Computed properties of YAgAl4Ge2 (R-3m)

The starting structure is a guess, made by putting other elements into another crystal's structure, and relaxing or resizing it with learned potentials.

r2SCAN: meta-GGA DFT (our DFT code), gave the structure
PBEsol: plane-wave DFT (our DFT code), relaxed for itself
SevenNet-0: machine-learned potential, relaxed for itself

Computing times, on virtual CPUs of a shared Intel Xeon server
Method | k-points | One run
r2SCAN (our DFT code) | 10×10×10 | 2.7 min on 2 CPUs
r2SCAN (VASP) | 10×10×10 | not given
PBEsol (our DFT code) | 10×10×10 | 1.7 min on 2 CPUs
HSE06 (our DFT code) | 10×10×10 | 2.6 min on 16 CPUs
SevenNet-0 | n/a | under 1 s on 1 CPU
One run is the wall time to compute the 8-atom cell from scratch, at fixed geometry with those k-points, plus any analysis of its bands, orbitals and charges, which differs between methods.

The density of states is a broadened average over interpolated bands, and can be 20% or more from the value at the Fermi level itself.

Property | r2SCAN | PBEsol | SevenNet-0
Formation energy (eV/atom) | −0.324 | −0.302 | −0.282
Volume per atom (Å³) | 19.84 | 19.55 | 20.26
Bulk modulus (GPa) | n/a | 84 | n/a
Density of states at E_F (states/eV per atom) | 0.18 | 0.21 | n/a
Shear modulus (GPa) | n/a | 45 | n/a
Debye temperature from elasticity (K) | n/a | 379 | n/a
Highest phonon at Γ (cm⁻¹) | n/a | 287 | 281

It has no band gap in r2SCAN. It has none in HSE06 either.

At 0 K, PBEsol finds no imaginary vibration at the zone centre, though SevenNet-0 finds almost no stiffness against one strain.

data_YAgAl4Ge2
_symmetry_space_group_name_H-M 'R-3m'
_symmetry_Int_Tables_number 166
_cell_length_a 4.209
_cell_length_b 4.209
_cell_length_c 31.047
_cell_angle_alpha 90
_cell_angle_beta 90
_cell_angle_gamma 120
loop_
_atom_site_label
_atom_site_fract_x
_atom_site_fract_y
_atom_site_fract_z
Al1 0 0 0.1929
Al2 0 0 0.4166
Ge1 0 0 0.2777
Y1 0 0 0
Ag1 0 0 0.5